Relaxed structures: bilayer HfTe3

The layers stand free in vacuum.

The bilayer (4 Hf and 12 Te atoms), relaxed in r2SCAN+rVV10:
16
Lattice="3.922 0 0 0 5.9135 0 0 0 32.4" pbc="T T F"
Te 2.942 3.015 7.823
Te 2.942 5.824 7.824
Hf 0.981 4.421 9.498
Te 0.981 1.461 10.65
Te 2.942 4.422 11.688
Hf 2.942 1.463 12.847
Te 0.981 0.054 14.528
Te 0.981 2.889 14.488
Te 2.942 1.605 17.912
Te 2.942 4.44 17.872
Hf 0.981 3.031 19.553
Te 0.981 0.072 20.712
Te 2.942 3.033 21.75
Hf 2.942 0.073 22.902
Te 0.981 1.479 24.577
Te 0.981 4.583 24.576

One layer alone (2 Hf and 6 Te atoms), relaxed in r2SCAN+rVV10:
8
Lattice="3.922 0 0 0 5.9135 0 0 0 32.4" pbc="T T F"
Te 2.942 1.62 17.89
Te 2.942 4.434 17.881
Hf 0.981 3.03 19.559
Te 0.981 0.071 20.713
Te 2.942 3.029 21.75
Hf 2.942 0.07 22.904
Te 0.981 1.481 24.573
Te 0.981 4.581 24.584
